Relaxed structures from a DFT study of Ni on W's site in free-standing monolayer 2H-WS2

They can include metastable forms and reference structures, such as a clean host or a free molecule. Learned potentials proposed many of the starting structures, and made any amorphous part.

A slab (NiS72W35), relaxed in HSE06:
108
Lattice="18.9535 0 0 -9.4768 16.4142 0 0 0 19" pbc="T T F"
S 7.741 15.412 7.808
S 6.27 12.716 7.934
S 4.67 15.486 7.934
S 6.307 1.826 8.039
S 9.467 1.825 8.008
S 12.623 1.828 7.98
S 15.808 1.853 7.967
S 4.735 4.549 8.039
S -1.56 4.577 8.019
S 1.584 4.567 8.044
S 7.893 4.557 8.016
S 11.054 4.563 7.999
S 14.219 4.571 7.996
S -3.155 7.299 8.009
S 0.002 7.295 8.025
S 3.156 7.29 8.021
S 6.314 7.286 8.008
S 9.479 7.292 7.999
S 12.639 7.297 8
S -4.733 10.033 8.009
S -1.582 10.03 8.013
S 1.568 10.022 8.006
S 4.723 10.013 7.99
S 7.895 10.017 7.98
S 11.069 10.029 7.996
S 3.126 12.748 7.974
S -6.293 12.775 8.018
S -3.158 12.768 8.025
S -0.013 12.761 8.006
S 9.509 12.763 7.966
S -4.73 15.503 8.044
S -1.585 15.503 8.021
S 1.556 15.498 7.99
S 3.14 1.813 8.1
S 0.011 1.744 8.195
S -7.962 15.552 8.195
W 7.866 13.671 9.432
W 6.296 16.391 9.432
W 14.211 2.731 9.535
W 6.308 10.932 9.532
W 9.47 10.942 9.535
W 4.72 13.668 9.503
W 3.145 16.412 9.532
W 6.333 0.001 9.597
W 9.479 0 9.566
W 4.747 2.741 9.616
W 7.902 2.737 9.58
W 11.057 2.737 9.554
W 17.336 2.782 9.592
W -3.158 5.478 9.568
W 0.007 5.486 9.598
W 3.167 5.484 9.597
W 6.322 5.475 9.58
W 9.48 5.473 9.562
W 12.637 5.473 9.556
W -4.739 8.207 9.564
W -1.582 8.211 9.575
W 1.58 8.213 9.578
W 4.74 8.209 9.566
W 7.898 8.207 9.554
W 11.058 8.208 9.556
W -6.312 10.941 9.568
W -3.157 10.939 9.575
W -0.002 10.942 9.569
W 3.153 10.94 9.551
W 11.077 13.623 9.592
W -4.723 13.677 9.597
W -1.574 13.676 9.578
W 1.574 13.675 9.551
W 1.577 2.808 9.653
W -6.257 16.376 9.653
Ni 0.475 0.275 9.783
S 8.027 15.577 10.857
S 9.492 1.825 11.125
S 12.641 1.816 11.1
S 15.782 1.773 11.071
S 14.211 4.547 11.11
S 7.91 4.567 11.132
S 11.062 4.559 11.115
S -3.167 7.298 11.128
S -0.003 7.317 11.143
S 3.168 7.319 11.14
S 6.326 7.308 11.125
S 9.479 7.301 11.115
S 12.632 7.293 11.117
S -4.74 10.023 11.128
S -1.578 10.032 11.133
S 1.584 10.042 11.126
S 4.741 10.044 11.111
S 7.893 10.039 11.099
S 11.043 10.034 11.11
S -3.142 12.754 11.142
S 0.012 12.765 11.126
S 3.168 12.772 11.097
S 6.324 12.789 11.05
S 9.426 12.781 11.071
S -1.554 15.498 11.14
S 1.592 15.499 11.111
S 4.761 15.496 11.05
S 3.177 1.834 11.19
S 6.341 1.828 11.156
S 0.009 1.904 11.192
S -1.593 4.587 11.156
S 1.591 4.627 11.186
S 4.754 4.578 11.156
S -6.301 12.741 11.156
S -7.825 15.47 11.192
S -4.674 15.479 11.186

A slab (NiS72W35, net moment 2 μB), relaxed in HSE06:
108
Lattice="18.9535 0 0 -9.4768 16.4142 0 0 0 19" pbc="T T F"
S 12.615 1.827 7.844
S 15.78 1.832 7.809
S 0.002 1.897 7.811
S -1.589 4.621 7.816
S 1.595 4.597 7.837
S 14.202 4.575 7.844
S 6.293 12.735 7.837
S 4.68 15.479 7.816
S 7.835 15.464 7.811
S 3.171 1.769 7.931
S 6.312 1.817 7.9
S 9.463 1.825 7.874
S 4.743 4.549 7.888
S 7.892 4.558 7.884
S 11.045 4.566 7.868
S -3.168 7.317 7.86
S 0.002 7.318 7.856
S 3.166 7.301 7.871
S 6.321 7.293 7.882
S 9.475 7.3 7.884
S 12.628 7.306 7.874
S -4.742 10.042 7.888
S -1.585 10.042 7.873
S 1.576 10.033 7.866
S 4.737 10.022 7.871
S 7.909 10.032 7.888
S 11.059 10.039 7.9
S -6.322 12.789 7.945
S -3.168 12.772 7.902
S -0.012 12.766 7.873
S 3.14 12.754 7.856
S 9.53 12.784 7.931
S -4.76 15.495 7.945
S -1.591 15.5 7.888
S 1.557 15.499 7.86
S -8.01 15.567 8.115
Ni 18.502 0.261 9.215
W -1.574 2.799 9.347
W 6.266 16.378 9.347
W 9.476 0.001 9.433
W 12.624 0 9.403
W 7.898 2.736 9.445
W 11.053 2.737 9.42
W 14.211 2.738 9.385
W 1.609 2.798 9.404
W -3.165 5.481 9.403
W -0.004 5.487 9.401
W 3.159 5.481 9.431
W 6.317 5.473 9.443
W 9.475 5.473 9.437
W 12.634 5.473 9.42
W -4.74 8.208 9.433
W -1.58 8.213 9.422
W 1.581 8.212 9.424
W 4.738 8.207 9.435
W 7.896 8.207 9.443
W 11.056 8.206 9.445
W -3.153 10.939 9.448
W 0.001 10.942 9.43
W 3.155 10.939 9.424
W 6.31 10.938 9.431
W 7.859 13.622 9.404
W -1.573 13.675 9.448
W 1.574 13.676 9.422
W 4.723 13.674 9.402
W 4.741 2.735 9.462
W -6.309 10.933 9.466
W 9.479 10.941 9.463
W -4.722 13.669 9.495
W -3.146 16.411 9.465
W -7.861 13.665 9.563
W -6.288 16.389 9.563
S 0.002 1.738 10.803
S 7.972 15.544 10.803
S 15.818 1.81 10.902
S 3.143 1.849 11.027
S 6.328 1.83 11.017
S 9.488 1.825 10.992
S 12.649 1.825 10.961
S 14.22 4.548 10.96
S -1.58 4.562 10.954
S 1.561 4.584 10.985
S 4.734 4.573 11.003
S 7.9 4.562 11
S 11.062 4.556 10.984
S -3.156 7.288 10.978
S -0.002 7.296 10.974
S 3.154 7.301 10.99
S 6.314 7.297 11
S 9.475 7.292 11
S 12.64 7.285 10.992
S -4.724 10.012 11.008
S -1.569 10.022 10.993
S 1.581 10.03 10.986
S 4.731 10.032 10.99
S 7.883 10.028 11.004
S 11.056 10.019 11.017
S -3.127 12.748 11.023
S 0.013 12.762 10.993
S 3.157 12.768 10.974
S 6.288 12.77 10.985
S 9.447 12.768 11.027
S -1.556 15.499 11.008
S 1.587 15.503 10.978
S 4.736 15.502 10.954
S -6.27 12.717 11.064
S -4.671 15.486 11.064
S -7.738 15.41 11.191

A slab (NiS72W35, net moment 4 μB), relaxed in HSE06:
108
Lattice="18.9535 0 0 -9.4768 16.4142 0 0 0 19" pbc="T T F"
S 3.163 1.83 7.948
S 6.324 1.826 7.942
S 9.485 1.823 7.941
S 12.653 1.819 7.942
S 14.228 4.547 7.942
S -1.573 4.597 7.938
S 1.593 4.607 7.931
S 4.747 4.567 7.941
S 7.906 4.557 7.942
S 11.067 4.553 7.943
S -3.16 7.304 7.942
S 0 7.317 7.938
S 3.162 7.308 7.939
S 6.322 7.293 7.941
S 9.483 7.289 7.942
S 12.641 7.288 7.941
S -4.741 10.032 7.941
S -1.585 10.038 7.94
S 1.572 10.035 7.94
S 4.729 10.021 7.939
S 7.895 10.02 7.941
S 11.057 10.024 7.942
S 6.284 12.731 7.932
S -6.316 12.766 7.938
S -3.163 12.769 7.942
S -0.009 12.768 7.94
S 3.141 12.756 7.939
S 9.474 12.76 7.948
S -4.737 15.501 7.938
S -1.582 15.504 7.941
S 1.572 15.499 7.942
S 4.709 15.477 7.938
S 15.845 1.794 7.962
S 0.025 1.884 7.962
S -7.929 15.521 7.978
S 7.857 15.45 7.962
W 3.179 0.004 9.5
W 6.318 0.001 9.5
W 9.474 0 9.5
Ni 18.865 0.051 9.501
W 4.747 2.743 9.5
W 7.906 2.735 9.5
W 11.069 2.729 9.5
W 14.24 2.721 9.5
W -1.53 2.79 9.5
W 1.61 2.804 9.5
W -3.158 5.48 9.5
W 0.007 5.502 9.5
W 3.17 5.493 9.5
W 6.326 5.472 9.5
W 9.485 5.466 9.5
W 12.648 5.464 9.5
W -4.74 8.209 9.5
W -1.581 8.218 9.5
W 1.58 8.217 9.5
W 4.74 8.206 9.5
W 7.901 8.2 9.5
W 11.062 8.2 9.5
W -6.319 10.942 9.5
W -3.163 10.945 9.5
W -0.007 10.947 9.5
W 3.15 10.937 9.5
W 6.305 10.922 9.5
W 9.474 10.932 9.5
W 7.853 13.618 9.5
W -4.742 13.68 9.5
W -1.584 13.681 9.5
W 1.569 13.674 9.5
W 4.716 13.657 9.5
W 11.063 13.659 9.5
W 6.295 16.343 9.5
W 3.152 16.409 9.5
S 15.845 1.795 11.038
S 0.025 1.885 11.039
S -7.929 15.52 11.022
S 7.857 15.451 11.039
S 3.164 1.83 11.052
S 6.324 1.826 11.058
S 9.485 1.823 11.058
S 12.653 1.819 11.058
S 14.228 4.547 11.058
S -1.572 4.597 11.062
S 1.593 4.607 11.068
S 4.747 4.567 11.059
S 7.906 4.557 11.058
S 11.067 4.553 11.057
S -3.16 7.304 11.058
S 0 7.317 11.061
S 3.162 7.308 11.061
S 6.322 7.292 11.059
S 9.483 7.289 11.058
S 12.641 7.288 11.058
S -4.741 10.032 11.059
S -1.585 10.038 11.06
S 1.572 10.035 11.06
S 4.729 10.021 11.061
S 7.895 10.02 11.059
S 11.057 10.024 11.058
S 6.284 12.731 11.069
S -6.316 12.766 11.062
S -3.163 12.769 11.058
S -0.009 12.768 11.06
S 3.14 12.755 11.062
S 9.474 12.76 11.052
S -4.737 15.501 11.062
S -1.582 15.504 11.059
S 1.571 15.499 11.058
S 4.709 15.477 11.062

A slab (NiS72W35, net moment 2 μB), relaxed in HSE06:
108
Lattice="18.9535 0 0 -9.4768 16.4142 0 0 0 19" pbc="T T F"
S 3.161 1.829 7.947
S 6.324 1.823 7.943
S 9.484 1.822 7.942
S 12.653 1.819 7.943
S 14.228 4.547 7.942
S -1.575 4.606 7.935
S 1.592 4.605 7.934
S 4.746 4.563 7.942
S 7.905 4.555 7.942
S 11.066 4.552 7.943
S -3.16 7.306 7.941
S 0.002 7.319 7.938
S 3.164 7.307 7.939
S 6.323 7.29 7.941
S 9.483 7.287 7.942
S 12.641 7.287 7.942
S -4.738 10.031 7.941
S -1.583 10.038 7.94
S 1.575 10.035 7.94
S 4.732 10.021 7.939
S 7.897 10.018 7.942
S 11.061 10.02 7.941
S 6.286 12.733 7.931
S -6.309 12.759 7.936
S -3.16 12.768 7.942
S -0.007 12.767 7.94
S 3.143 12.756 7.939
S 9.474 12.755 7.949
S -4.738 15.5 7.94
S -1.582 15.503 7.942
S 1.571 15.499 7.942
S 4.708 15.477 7.935
S 15.846 1.794 7.965
S 0.015 1.902 7.954
S -7.944 15.518 7.993
S 7.857 15.454 7.962
W 3.172 0.002 9.501
W 6.318 -0.001 9.501
W 9.474 -0.001 9.5
Ni 18.856 0.099 9.503
W 4.746 2.739 9.501
W 7.905 2.733 9.501
W 11.068 2.728 9.5
W 14.24 2.723 9.5
W -1.527 2.803 9.5
W 1.611 2.799 9.5
W -3.159 5.484 9.5
W 0.005 5.505 9.5
W 3.17 5.492 9.5
W 6.325 5.469 9.501
W 9.485 5.464 9.5
W 12.647 5.462 9.5
W -4.739 8.208 9.5
W -1.579 8.22 9.5
W 1.582 8.218 9.5
W 4.741 8.205 9.5
W 7.901 8.198 9.5
W 11.062 8.198 9.5
W -6.316 10.938 9.501
W -3.161 10.945 9.5
W -0.004 10.947 9.5
W 3.153 10.937 9.5
W 6.307 10.923 9.5
W 9.479 10.927 9.5
W 7.857 13.608 9.5
W -7.88 13.651 9.501
W -4.74 13.677 9.501
W -1.582 13.68 9.501
W 1.57 13.674 9.5
W 4.718 13.659 9.5
W 6.29 16.34 9.499
W 3.152 16.408 9.5
S 15.846 1.793 11.034
S 0.015 1.903 11.047
S -7.944 15.518 11.009
S 7.856 15.455 11.038
S 3.16 1.83 11.054
S 6.324 1.824 11.059
S 9.485 1.822 11.059
S 12.654 1.819 11.057
S 14.228 4.547 11.058
S -1.575 4.606 11.064
S 1.592 4.605 11.066
S 4.746 4.564 11.059
S 7.905 4.556 11.059
S 11.066 4.552 11.057
S -3.159 7.306 11.059
S 0.002 7.318 11.062
S 3.164 7.307 11.061
S 6.323 7.29 11.059
S 9.483 7.287 11.058
S 12.641 7.287 11.059
S -4.738 10.03 11.059
S -1.582 10.038 11.06
S 1.575 10.035 11.06
S 4.731 10.021 11.061
S 7.897 10.018 11.059
S 11.06 10.02 11.06
S 6.286 12.733 11.069
S -6.31 12.759 11.066
S -3.16 12.767 11.059
S -0.007 12.767 11.06
S 3.143 12.756 11.061
S 9.473 12.755 11.052
S -4.739 15.5 11.062
S -1.582 15.503 11.06
S 1.572 15.499 11.058
S 4.708 15.477 11.064

A slab (NiS72W35, charge -1, net moment 1 μB), relaxed in r2SCAN+rVV10:
108
Lattice="19.0199 0 0 -9.5099 16.4717 0 0 0 19" pbc="T T F"
S 7.797 15.48 7.784
S 15.861 1.866 7.942
S 6.309 12.769 7.91
S 9.546 12.79 7.936
S 4.703 15.547 7.91
S 6.321 1.829 8.025
S 9.497 1.83 7.989
S 12.668 1.835 7.96
S -1.565 4.597 8
S 1.583 4.574 8.033
S 4.745 4.56 8.025
S 7.917 4.569 7.998
S 11.093 4.577 7.98
S 14.271 4.59 7.978
S -3.164 7.327 7.99
S 0.002 7.321 8.008
S 3.166 7.314 8.002
S 6.334 7.308 7.988
S 9.512 7.315 7.979
S 12.686 7.322 7.981
S 7.922 10.049 7.959
S -4.748 10.069 7.989
S -1.586 10.067 7.993
S 1.575 10.059 7.985
S 4.742 10.05 7.967
S 11.112 10.06 7.977
S -6.318 12.82 7.999
S -3.172 12.815 8.009
S -0.012 12.808 7.985
S 3.144 12.796 7.951
S -4.763 15.557 8.033
S -1.595 15.557 8.003
S 1.566 15.553 7.969
S 3.138 1.813 8.098
S -0.007 1.733 8.215
S -8.032 15.604 8.222
W 7.927 13.714 9.412
W 6.337 16.463 9.409
W 11.095 2.744 9.537
W 14.262 2.74 9.519
W 9.512 5.49 9.547
W 12.682 5.491 9.541
W -4.753 8.237 9.549
W 4.756 8.24 9.549
W 7.925 8.233 9.536
W 11.098 8.233 9.54
W 3.167 10.981 9.532
W 6.331 10.976 9.512
W 9.504 10.975 9.518
W 1.583 13.723 9.533
W 4.747 13.72 9.48
W 0.004 16.47 9.55
W 3.163 16.466 9.514
W 4.757 2.747 9.609
W 7.926 2.744 9.566
W 17.379 2.801 9.582
W -3.165 5.502 9.554
W 0.004 5.508 9.588
W 3.174 5.504 9.585
W 6.34 5.491 9.565
W -1.587 8.243 9.56
W 1.586 8.245 9.562
W -6.329 10.981 9.554
W -3.167 10.977 9.56
W 0 10.982 9.552
W 11.1 13.646 9.577
W -4.744 13.723 9.588
W -1.579 13.723 9.563
W -3.16 16.469 9.585
W 1.575 2.818 9.659
W -6.289 16.427 9.657
Ni 0.495 0.298 9.813
S 8.11 15.658 10.814
S 6.361 12.845 11.03
S 4.797 15.555 11.031
S 6.361 1.831 11.148
S 9.525 1.828 11.113
S 12.686 1.82 11.085
S 15.832 1.777 11.063
S 4.767 4.594 11.148
S 7.936 4.581 11.12
S 11.101 4.573 11.103
S 14.262 4.563 11.098
S -3.177 7.327 11.118
S -0.002 7.348 11.133
S 3.179 7.349 11.129
S 6.346 7.333 11.112
S 9.511 7.324 11.103
S 12.678 7.318 11.106
S -4.755 10.059 11.118
S -1.58 10.07 11.122
S 1.593 10.082 11.113
S 4.761 10.084 11.096
S 7.918 10.072 11.084
S 11.083 10.066 11.097
S -3.152 12.798 11.132
S 0.016 12.812 11.113
S 3.188 12.821 11.079
S 9.454 12.81 11.066
S -1.559 15.551 11.129
S 1.604 15.552 11.096
S 3.186 1.839 11.194
S 0 1.938 11.216
S -1.602 4.609 11.154
S 1.595 4.651 11.184
S -6.329 12.784 11.152
S -7.849 15.509 11.209
S -4.693 15.529 11.183

A slab (NiS72W35, charge -1, net moment 5 μB), relaxed in r2SCAN+rVV10:
108
Lattice="19.0199 0 0 -9.5099 16.4717 0 0 0 19" pbc="T T F"
S 3.162 1.825 7.945
S 6.34 1.828 7.938
S 9.51 1.829 7.938
S 12.681 1.829 7.938
S 15.859 1.824 7.946
S -1.584 4.596 7.93
S 1.584 4.595 7.93
S 4.754 4.575 7.938
S 7.925 4.575 7.938
S 11.096 4.575 7.938
S 14.266 4.575 7.938
S -3.17 7.325 7.936
S 0 7.33 7.936
S 3.17 7.325 7.936
S 6.34 7.321 7.937
S 9.51 7.321 7.938
S 12.68 7.32 7.938
S -4.751 10.063 7.936
S -1.583 10.067 7.936
S 1.583 10.067 7.936
S 4.751 10.064 7.936
S 7.924 10.067 7.938
S 11.096 10.066 7.938
S -6.321 12.801 7.93
S -3.161 12.806 7.936
S 0 12.809 7.936
S 3.162 12.806 7.937
S 6.322 12.802 7.931
S 9.51 12.821 7.945
S -4.736 15.545 7.93
S 4.738 15.545 7.93
S -1.58 15.553 7.937
S 1.581 15.554 7.937
S 0 1.837 7.969
S -7.916 15.551 7.968
S 7.919 15.554 7.969
Ni 0.003 -0.001 9.501
W 4.754 2.744 9.499
W 7.925 2.744 9.499
W 11.095 2.744 9.5
W 14.267 2.744 9.5
W -1.592 2.784 9.5
W 1.593 2.783 9.5
W -3.169 5.499 9.5
W 0 5.504 9.5
W 3.169 5.499 9.499
W 6.339 5.491 9.499
W 9.51 5.49 9.499
W 12.681 5.491 9.5
W -4.754 8.236 9.499
W -1.585 8.241 9.5
W 1.585 8.241 9.499
W 4.754 8.236 9.499
W 7.924 8.236 9.499
W 11.096 8.236 9.499
W -6.332 10.977 9.499
W -3.165 10.978 9.499
W 0 10.981 9.5
W 3.166 10.978 9.5
W 6.332 10.978 9.5
W 9.51 10.983 9.5
W -7.895 13.7 9.5
W -4.742 13.719 9.5
W -1.58 13.723 9.5
W 1.581 13.723 9.5
W 4.743 13.719 9.5
W 7.896 13.701 9.501
W -6.302 16.459 9.5
W -3.163 16.466 9.5
W 0 16.47 9.5
W 3.164 16.466 9.5
W 6.303 16.458 9.5
S 0 1.838 11.032
S -7.916 15.551 11.032
S 7.919 15.553 11.032
S 3.162 1.825 11.054
S 6.34 1.828 11.061
S 9.51 1.829 11.062
S 12.68 1.829 11.062
S 15.859 1.825 11.055
S -1.584 4.596 11.07
S 1.585 4.596 11.069
S 4.754 4.576 11.061
S 7.924 4.575 11.061
S 11.095 4.575 11.061
S 14.266 4.575 11.061
S -3.17 7.325 11.063
S 0 7.33 11.063
S 3.17 7.325 11.063
S 6.34 7.32 11.061
S 9.51 7.321 11.061
S 12.68 7.321 11.062
S -4.751 10.063 11.063
S -1.583 10.066 11.064
S 1.583 10.066 11.064
S 4.751 10.063 11.063
S 7.924 10.066 11.061
S 11.096 10.066 11.061
S -6.321 12.801 11.069
S -3.161 12.806 11.063
S 0 12.808 11.064
S 3.162 12.806 11.063
S 6.322 12.801 11.069
S 9.51 12.82 11.055
S -4.737 15.545 11.069
S 4.737 15.545 11.07
S -1.58 15.553 11.063
S 1.581 15.554 11.063

A slab (NiS72W35, charge -1, net moment 3 μB), relaxed in r2SCAN+rVV10:
108
Lattice="19.0199 0 0 -9.5099 16.4717 0 0 0 19" pbc="T T F"
S 7.753 15.457 7.81
S 6.277 12.755 7.924
S 4.675 15.529 7.924
S 6.341 1.833 8.022
S 9.507 1.832 7.994
S 12.678 1.832 7.972
S 15.884 1.837 7.973
S -1.559 4.589 8.001
S 1.591 4.571 8.029
S 4.758 4.574 8.022
S 7.927 4.576 8.001
S 11.1 4.579 7.987
S 14.277 4.579 7.985
S -3.164 7.321 7.997
S 0.002 7.317 8.01
S 3.166 7.313 8.004
S 6.34 7.317 7.994
S 9.516 7.323 7.987
S 12.686 7.324 7.988
S 4.734 10.044 7.977
S -4.751 10.07 7.997
S -1.59 10.063 7.998
S 1.569 10.053 7.991
S 7.926 10.063 7.972
S 11.105 10.074 7.986
S -6.315 12.826 8.002
S -3.172 12.815 8.01
S -0.019 12.803 7.991
S 3.128 12.786 7.962
S 9.533 12.836 7.973
S 1.556 15.549 7.977
S -4.756 15.564 8.028
S -1.593 15.556 8.004
S 3.179 1.835 8.063
S 0.008 1.735 8.175
S -8.004 15.609 8.174
W 7.856 13.709 9.444
W 6.291 16.42 9.443
W 11.102 2.744 9.545
W 14.273 2.735 9.531
W 12.688 5.491 9.548
W 7.928 8.242 9.546
W 11.1 8.242 9.548
W 3.156 10.972 9.542
W 6.321 10.967 9.526
W 9.505 10.992 9.532
W 1.57 13.718 9.542
W 4.722 13.707 9.5
W 3.149 16.461 9.526
W 3.235 0.007 9.637
W 7.937 2.749 9.568
W -1.59 2.799 9.587
W 1.624 2.797 9.636
W 4.774 2.756 9.599
W -3.162 5.492 9.559
W 0.007 5.5 9.586
W 3.176 5.503 9.584
W 6.35 5.498 9.568
W 9.518 5.495 9.553
W -4.753 8.236 9.555
W -1.586 8.238 9.565
W 1.585 8.238 9.566
W 4.753 8.235 9.556
W -6.334 10.987 9.56
W -3.168 10.978 9.565
W -0.006 10.977 9.558
W -7.881 13.694 9.586
W -4.743 13.727 9.586
W -1.583 13.724 9.566
W -3.156 16.47 9.584
W -0.001 16.47 9.556
Ni 0.465 0.268 9.765
S 7.983 15.589 10.895
S 6.37 1.836 11.145
S 9.529 1.831 11.118
S 12.691 1.819 11.096
S 15.855 1.767 11.065
S 4.775 4.598 11.146
S 7.942 4.585 11.125
S 11.106 4.575 11.109
S 14.269 4.558 11.106
S -3.175 7.322 11.121
S -0.001 7.338 11.135
S 3.177 7.339 11.134
S 6.35 7.336 11.119
S 9.515 7.33 11.109
S 12.68 7.32 11.112
S -4.756 10.06 11.121
S -1.585 10.065 11.127
S 1.583 10.071 11.121
S 4.75 10.072 11.107
S 7.922 10.08 11.096
S 11.083 10.077 11.107
S -3.155 12.801 11.135
S 0.004 12.807 11.121
S 3.164 12.807 11.095
S 6.32 12.817 11.061
S 9.458 12.847 11.065
S 1.588 15.549 11.106
S 4.751 15.535 11.061
S -1.565 15.553 11.133
S 0.011 1.891 11.19
S 3.213 1.855 11.186
S -1.59 4.604 11.155
S 1.599 4.624 11.175
S -6.318 12.793 11.156
S -7.867 15.537 11.188
S -4.704 15.544 11.175

A slab (NiS72W35, charge -1, net moment 1 μB), relaxed in r2SCAN+rVV10:
108
Lattice="19.0199 0 0 -9.5099 16.4717 0 0 0 19" pbc="T T F"
S 3.169 1.83 7.83
S -0.011 1.948 7.799
S 1.589 4.637 7.848
S -7.795 15.461 7.762
S -4.688 15.527 7.837
S 6.356 1.83 7.865
S 9.525 1.83 7.902
S 12.689 1.822 7.935
S -1.605 4.603 7.885
S 4.761 4.588 7.867
S 7.934 4.58 7.893
S 11.1 4.573 7.915
S 14.26 4.559 7.924
S -3.177 7.324 7.902
S -0.003 7.342 7.885
S 3.177 7.343 7.885
S 6.346 7.332 7.899
S 9.511 7.325 7.911
S 12.676 7.317 7.912
S -4.751 10.053 7.898
S -1.579 10.065 7.893
S 1.592 10.077 7.899
S 4.76 10.081 7.913
S 7.921 10.077 7.924
S 11.083 10.069 7.914
S -6.311 12.768 7.87
S -3.145 12.792 7.879
S 0.017 12.809 7.899
S 3.184 12.819 7.929
S 9.463 12.834 7.948
S -1.555 15.549 7.883
S 1.603 15.553 7.917
S 15.847 1.785 7.975
S 6.353 12.844 7.977
S 4.786 15.557 7.983
S 8.074 15.659 8.185
Ni 0.429 0.22 9.174
W 4.749 2.74 9.407
W 7.923 2.743 9.448
W 1.556 2.791 9.371
W 0.002 5.509 9.438
W 3.173 5.502 9.432
W 6.337 5.489 9.447
W -7.891 13.684 9.423
W -4.73 13.716 9.426
W -6.304 16.418 9.363
W -3.153 16.467 9.427
W 11.093 2.744 9.48
W 14.261 2.741 9.507
W -1.615 2.797 9.466
W -3.173 5.503 9.469
W 9.509 5.491 9.468
W 12.679 5.492 9.479
W -4.754 8.236 9.469
W -1.585 8.241 9.458
W 1.586 8.242 9.452
W 4.755 8.238 9.461
W 7.924 8.237 9.474
W 11.095 8.237 9.474
W -6.328 10.971 9.461
W -3.163 10.975 9.455
W 0.002 10.98 9.461
W 3.166 10.979 9.477
W 6.332 10.975 9.494
W 9.506 10.986 9.49
W -1.576 13.721 9.45
W 1.583 13.722 9.479
W 4.739 13.719 9.53
W 0.003 16.469 9.463
W 3.158 16.468 9.503
W 7.904 13.731 9.6
W 6.321 16.451 9.614
S -0.015 1.804 10.888
S 3.132 1.803 10.922
S -7.947 15.574 10.867
S 6.318 1.827 10.988
S 9.493 1.829 11.026
S -1.573 4.611 11.024
S 1.587 4.571 10.983
S 4.744 4.555 10.99
S 7.913 4.569 11.016
S 11.087 4.578 11.038
S 14.266 4.59 11.047
S -3.166 7.33 11.03
S 0.004 7.324 11.013
S 3.167 7.313 11.012
S 6.334 7.309 11.023
S 9.508 7.318 11.034
S 12.68 7.325 11.037
S 4.743 10.049 11.041
S -4.746 10.067 11.027
S -1.583 10.066 11.023
S 1.578 10.058 11.028
S 7.925 10.057 11.049
S 11.104 10.067 11.037
S -6.311 12.814 11.005
S -3.164 12.811 11.008
S -0.01 12.805 11.028
S -4.749 15.555 10.975
S -1.592 15.554 11.01
S 1.561 15.551 11.046
S 12.663 1.834 11.061
S 15.864 1.863 11.084
S 3.141 12.792 11.06
S 6.301 12.765 11.098
S 9.553 12.82 11.058
S 4.688 15.539 11.109
S 7.773 15.467 11.238

A slab (NiS72W35, charge -1, net moment 3 μB), relaxed in r2SCAN+rVV10:
108
Lattice="19.0199 0 0 -9.5099 16.4717 0 0 0 19" pbc="T T F"
S 3.16 1.82 7.946
S 6.339 1.828 7.938
S 9.509 1.829 7.938
S 12.677 1.829 7.938
S 15.855 1.826 7.948
S -1.585 4.601 7.928
S 1.584 4.592 7.931
S 4.753 4.573 7.939
S 7.924 4.574 7.939
S 11.094 4.575 7.939
S 14.264 4.577 7.938
S -3.17 7.325 7.937
S 0.002 7.33 7.936
S 3.171 7.323 7.936
S 6.34 7.32 7.938
S 9.509 7.321 7.939
S 12.68 7.321 7.938
S -4.748 10.061 7.936
S -1.581 10.065 7.936
S 1.585 10.065 7.936
S 4.752 10.063 7.937
S 7.925 10.068 7.939
S 11.096 10.067 7.939
S -6.315 12.795 7.933
S -3.156 12.802 7.935
S 0.003 12.807 7.935
S 3.162 12.804 7.936
S 6.324 12.803 7.931
S 9.513 12.824 7.946
S -4.729 15.542 7.932
S 4.731 15.542 7.927
S -1.578 15.552 7.936
S 1.581 15.553 7.936
S -0.008 1.828 7.981
S -7.883 15.532 7.952
S 7.921 15.563 7.98
W 4.752 2.741 9.5
W 7.924 2.743 9.5
W 11.093 2.743 9.5
W 14.262 2.746 9.5
W -1.599 2.796 9.5
W 1.59 2.779 9.5
W -3.17 5.499 9.5
W 0 5.504 9.5
W 3.168 5.497 9.5
W 6.338 5.49 9.5
W 9.509 5.49 9.5
W 12.68 5.492 9.5
W -4.753 8.235 9.5
W -1.583 8.239 9.5
W 1.587 8.24 9.5
W 4.754 8.236 9.5
W 7.924 8.237 9.5
W 11.096 8.236 9.5
W -6.329 10.973 9.5
W -3.162 10.976 9.5
W 0.002 10.979 9.5
W 3.167 10.977 9.5
W 6.333 10.978 9.5
W 9.511 10.985 9.5
W -7.888 13.701 9.5
W -4.735 13.714 9.5
W -1.577 13.721 9.5
W 1.582 13.722 9.5
W 4.742 13.719 9.5
W 7.898 13.705 9.5
Ni -9.429 16.424 9.501
W -6.299 16.451 9.5
W -3.158 16.465 9.5
W 0.001 16.469 9.5
W 3.162 16.466 9.5
W 6.288 16.456 9.5
S -0.008 1.83 11.021
S -7.883 15.532 11.049
S 7.921 15.564 11.019
S 3.16 1.82 11.054
S 6.339 1.828 11.062
S 9.509 1.829 11.062
S 12.677 1.829 11.062
S 15.855 1.826 11.052
S -1.585 4.601 11.073
S 1.584 4.593 11.069
S 4.753 4.573 11.061
S 7.924 4.574 11.062
S 11.094 4.575 11.061
S 14.264 4.577 11.062
S -3.17 7.325 11.063
S 0.002 7.33 11.064
S 3.171 7.323 11.064
S 6.34 7.32 11.062
S 9.509 7.321 11.062
S 12.68 7.321 11.062
S -4.748 10.061 11.064
S -1.581 10.065 11.065
S 1.585 10.065 11.064
S 4.752 10.063 11.064
S 7.925 10.068 11.062
S 11.096 10.067 11.062
S -6.315 12.795 11.068
S -3.156 12.802 11.065
S 0.003 12.807 11.065
S 3.162 12.804 11.064
S 6.324 12.803 11.069
S 9.513 12.824 11.055
S -4.729 15.542 11.068
S 4.731 15.542 11.073
S -1.578 15.552 11.064
S 1.581 15.553 11.063
